Relaxed structures from a DFT study of TiF adsorbed on Si-terminated C54-TiSi2(111) precovered with 8.8 Si per nm²

They can include metastable forms and reference structures, such as a clean host or a free molecule. Learned potentials proposed many of the starting structures, and made any amorphous part.

A slab (FSi60Ti25), relaxed in rev-vdW-DF2 with the first 30 atoms held:
86
Lattice="11.8869 0 0 -3.2621 11.4608 0 0 0 22.5" pbc="T T F"
Si 0.07 2.651 6
Si 6.014 2.651 6
Si 2.945 6.471 6
Si 8.889 6.471 6
Si -0.123 10.292 6
Si 5.82 10.292 6
Si 3.042 1.896 6.934
Si 8.986 1.896 6.934
Si -0.026 5.716 6.934
Si 5.917 5.716 6.934
Si 2.849 9.536 6.934
Si 8.792 9.536 6.934
Ti 5.072 0.384 7.256
Ti 11.016 0.384 7.256
Ti 2.004 4.204 7.256
Ti 7.947 4.204 7.256
Ti -1.065 8.024 7.256
Ti 4.879 8.024 7.256
Ti -0.968 3.448 8.19
Ti 4.975 3.448 8.19
Ti 1.907 7.269 8.19
Ti 7.85 7.269 8.19
Ti -1.162 11.089 8.19
Ti 4.782 11.089 8.19
Si 1.062 1.936 8.512
Si 7.005 1.936 8.512
Si 3.937 5.757 8.512
Si 9.88 5.757 8.512
Si 0.868 9.577 8.512
Si 6.812 9.577 8.512
Si 4.022 1.188 9.422
Si 9.954 1.175 9.424
Si 0.944 5.002 9.426
Si 6.897 5.012 9.425
Si -2.115 8.819 9.436
Si 3.805 8.816 9.431
Si 2.917 3.442 9.704
Si 8.85 3.434 9.695
Si -0.149 7.257 9.722
Si 5.786 7.258 9.692
Si 2.725 11.068 9.703
Si 8.664 11.077 9.692
Si -0.044 2.642 10.67
Si 5.907 2.667 10.671
Si 2.835 6.468 10.71
Si 8.793 6.48 10.685
Si -0.222 10.298 10.692
Si 5.694 10.293 10.679
Ti 2.025 1.155 10.982
Ti 7.951 1.153 10.978
Ti -1.056 4.958 10.976
Ti 4.905 4.982 10.984
Ti 1.828 8.784 11.03
Ti 7.756 8.794 10.966
Ti 4.953 0.433 11.896
Ti 10.862 0.37 11.912
Ti 1.854 4.188 11.944
Ti 7.819 4.212 11.93
Ti 4.754 8.033 11.916
Ti -1.173 8.037 11.97
Si 9.86 2.717 12.151
Si 3.933 2.759 12.171
Si 0.814 6.523 12.213
Si 6.81 6.564 12.16
Si -2.232 10.369 12.153
Si 3.709 10.391 12.221
Si 0.919 1.846 13.155
Si 6.907 1.92 13.191
Si 3.888 5.769 13.186
Si 9.874 5.783 13.226
Si 6.725 9.566 13.172
Si 0.901 9.834 13.223
Si 8.803 0.44 13.543
Si -0.249 4.154 13.526
Si 8.579 8.071 13.534
Si 2.896 0.5 13.568
Si 5.746 4.263 13.555
Si 2.886 8.077 13.64
Si 10.748 1.94 14.348
Si 1.738 5.547 14.282
Si 7.727 5.792 14.317
Si -1.358 9.607 14.305
Si 4.821 2.006 14.359
Si 4.697 9.642 14.398
Ti 0.599 7.842 14.678
F 0.543 7.89 16.461

A slab (FSi60Ti25), relaxed in rev-vdW-DF2 with the first 30 atoms held:
86
Lattice="11.8869 0 0 -3.2621 11.4608 0 0 0 22.5" pbc="T T F"
Si 0.07 2.651 6
Si 6.014 2.651 6
Si 2.945 6.471 6
Si 8.889 6.471 6
Si -0.123 10.292 6
Si 5.82 10.292 6
Si 3.042 1.896 6.934
Si 8.986 1.896 6.934
Si -0.026 5.716 6.934
Si 5.917 5.716 6.934
Si 2.849 9.536 6.934
Si 8.792 9.536 6.934
Ti 5.072 0.384 7.256
Ti 11.016 0.384 7.256
Ti 2.004 4.204 7.256
Ti 7.947 4.204 7.256
Ti -1.065 8.024 7.256
Ti 4.879 8.024 7.256
Ti -0.968 3.448 8.19
Ti 4.975 3.448 8.19
Ti 1.907 7.269 8.19
Ti 7.85 7.269 8.19
Ti -1.162 11.089 8.19
Ti 4.782 11.089 8.19
Si 1.062 1.936 8.512
Si 7.005 1.936 8.512
Si 3.937 5.757 8.512
Si 9.88 5.757 8.512
Si 0.868 9.577 8.512
Si 6.812 9.577 8.512
Si 4.024 1.195 9.425
Si 9.96 1.178 9.423
Si 0.928 4.999 9.435
Si 6.883 5.006 9.433
Si -2.111 8.833 9.422
Si 3.806 8.826 9.42
Si 2.914 3.442 9.693
Si 8.869 3.434 9.723
Si -0.147 7.247 9.704
Si 5.77 7.277 9.665
Si 2.706 11.079 9.696
Si 8.672 11.083 9.707
Si -0.03 2.649 10.712
Si 5.906 2.654 10.684
Si 2.821 6.474 10.676
Si 8.844 6.493 10.683
Si -0.226 10.312 10.675
Si 5.707 10.278 10.667
Ti 7.953 1.133 10.967
Ti 2.031 1.16 10.981
Ti 4.884 4.974 10.996
Ti 1.813 8.792 10.986
Ti 7.787 8.796 11.002
Ti -1.043 4.954 11.068
Ti 4.943 0.397 11.938
Ti 10.868 0.353 11.944
Ti 1.887 4.217 11.911
Ti 4.718 8.021 11.912
Ti -1.178 8.093 11.895
Ti 7.829 4.212 11.988
Si 6.768 6.569 11.966
Si 3.721 10.366 12.148
Si 3.923 2.739 12.17
Si 9.823 2.68 12.165
Si 0.831 6.575 12.242
Si -2.197 10.409 12.19
Si 1.025 1.946 13.181
Si 6.981 1.951 13.208
Si 3.829 5.744 13.161
Si 6.665 9.5 13.163
Si 0.782 9.568 13.2
Si 10.095 6.135 13.293
Si 8.771 0.348 13.528
Si 2.667 8.078 13.549
Si 2.869 0.451 13.56
Si 0.046 4.235 13.641
Si 5.704 4.277 13.603
Si 8.649 8.155 13.633
Si 7.595 5.791 14.113
Si 10.741 1.782 14.28
Si 4.856 1.989 14.327
Si 4.598 9.59 14.344
Ti 9.567 4.05 14.354
Si 1.837 5.821 14.428
Si -1.3 9.666 14.379
F 8.293 4.961 15.629
